Relaxed structures: I41/amd Sn(100) on P63/mmc Mo2GaC(10-10)

4 cells of Sn(100) on 2 of Mo2GaC(10-10), with [010] along [1-210]; the film is strained by +4.4% and +2.9% in the plane and −4.1% along its normal. The learned potential PET-MAD placed the film on the substrate, for up to three pairs of terminations. DFT then relaxed up to 6 Å on each side of the interface, with the rest of the substrate held and the rest of the film rigid, and the same atoms of each slab alone.

The interface (C20Ga20Mo40Sn32), relaxed in r2SCAN+rVV10:
112
Lattice="6.0923 0 0 0 13.104 0 0 0 38.4" pbc="T T F"
Ga 0.005 9.828 7.508
Ga 3.051 9.828 7.508
Mo 1.524 7.93 8.622
Mo 4.57 7.93 8.622
Mo 1.523 11.73 8.623
Mo 4.569 11.73 8.623
C 0 6.566 9.047
C 3.046 6.566 9.047
C 3.045 13.089 9.045
C 6.091 13.089 9.045
Mo 1.524 1.058 10.027
Mo 4.57 1.058 10.027
Mo 1.523 5.49 10.029
Mo 4.569 5.49 10.029
Ga 1.519 9.828 10.377
Ga 4.565 9.828 10.377
Ga 0.005 3.277 10.572
Ga 3.051 3.277 10.572
Mo 0 7.68 11.031
Mo 3.046 7.68 11.031
Mo 0 11.975 11.03
Mo 3.046 11.975 11.03
C 1.522 0.128 11.807
C 4.568 0.128 11.807
C 1.521 6.42 11.808
C 4.567 6.42 11.808
Mo 3.045 1.239 12.752
Mo 6.091 1.239 12.752
Mo 3.044 5.309 12.754
Mo 6.09 5.309 12.754
Ga 0 9.829 12.77
Ga 3.046 9.829 12.77
Ga 1.523 3.276 13.584
Ga 4.569 3.276 13.584
Mo 1.523 7.725 13.584
Mo 4.569 7.725 13.584
Mo 1.523 11.931 13.584
Mo 4.569 11.931 13.584
C 0 0 14.463
C 3.046 0 14.463
C 0 6.552 14.463
C 3.046 6.552 14.463
Mo 1.523 1.173 15.342
Mo 4.569 1.173 15.342
Mo 1.523 5.379 15.342
Mo 4.569 5.379 15.342
Ga 1.523 9.828 15.342
Ga 4.569 9.828 15.342
Ga 0.02 3.276 16.136
Ga 3.026 3.276 16.136
Mo 0 7.753 16.224
Mo 3.047 7.752 16.225
Mo 3.046 11.904 16.222
Mo 6.091 11.903 16.223
C 4.569 0.007 17.094
C 4.569 6.545 17.096
C 1.524 6.605 17.076
C 1.522 13.051 17.076
Mo 0.042 1.189 17.939
Mo 3.004 1.189 17.933
Mo 0.042 5.362 17.932
Mo 3.004 5.362 17.939
Ga 3.091 9.829 18.187
Ga 6.046 9.827 18.193
Ga 4.569 3.275 18.602
Ga 1.523 3.276 18.792
Mo 4.572 7.636 18.835
Mo 4.567 12.018 18.831
Mo 1.525 7.694 18.861
Mo 1.522 11.96 18.858
C 0.011 0.092 19.704
C 3.038 0.092 19.7
C 0.008 6.455 19.7
C 3.035 6.457 19.706
Mo 1.527 1.298 20.489
Mo 1.518 5.255 20.492
Mo 4.571 0.963 20.868
Mo 4.566 5.595 20.879
Ga 3.251 3.282 21.1
Ga 5.886 3.271 21.098
Sn 3.087 8.218 21.428
Sn 6.057 11.44 21.431
Sn 0.041 8.111 21.491
Sn 3.012 11.534 21.487
Sn 0.077 1.138 23.165
Sn 2.998 1.24 23.195
Sn 0.051 5.288 23.202
Sn 2.971 5.41 23.177
Sn 3.047 9.758 24.276
Sn 6.09 9.775 24.271
Sn 0.001 3.215 25.344
Sn 3.056 3.306 25.335
Sn 6.089 7.067 25.532
Sn 0.003 12.51 25.51
Sn 3.048 12.488 25.455
Sn 3.043 7.052 25.59
Sn 0.005 1.62 28.264
Sn 3.045 1.815 28.266
Sn 0.005 4.896 28.264
Sn 3.045 5.091 28.266
Sn 0.005 8.172 28.264
Sn 3.045 8.367 28.266
Sn 0.005 11.448 28.264
Sn 3.045 11.643 28.266
Sn 3.043 0.087 30.916
Sn 6.089 0.067 30.912
Sn 6.089 3.343 30.912
Sn 3.043 3.363 30.916
Sn 3.043 6.639 30.916
Sn 6.089 6.619 30.912
Sn 3.043 9.915 30.916
Sn 6.089 9.895 30.912

The strained slab of I41/amd Sn(100) alone (Sn32), relaxed in r2SCAN+rVV10:
32
Lattice="6.0923 0 0 0 13.104 0 0 0 21.6" pbc="T T F"
Sn 3.033 1.643 6.804
Sn 6.079 1.571 6.804
Sn 3.036 4.883 6.804
Sn 6.082 4.883 6.804
Sn 6.082 8.123 6.804
Sn 3.035 8.195 6.804
Sn 3.032 11.435 6.805
Sn 6.079 11.435 6.804
Sn 6.083 3.238 9.436
Sn 3.038 3.251 9.447
Sn 3.039 6.527 9.436
Sn 6.084 6.513 9.447
Sn 3.037 9.803 9.448
Sn 6.083 9.79 9.436
Sn 3.036 13.079 9.437
Sn 6.082 13.065 9.447
Sn 0.003 1.51 12.233
Sn 3.044 1.704 12.235
Sn 0.003 4.786 12.233
Sn 3.044 4.98 12.235
Sn 0.003 8.062 12.233
Sn 3.044 8.256 12.235
Sn 0.003 11.338 12.233
Sn 3.044 11.532 12.235
Sn 6.088 3.232 14.88
Sn 3.041 3.252 14.884
Sn 3.041 6.528 14.884
Sn 6.088 6.508 14.88
Sn 3.041 9.804 14.884
Sn 6.088 9.784 14.88
Sn 3.041 13.08 14.884
Sn 6.088 13.06 14.88
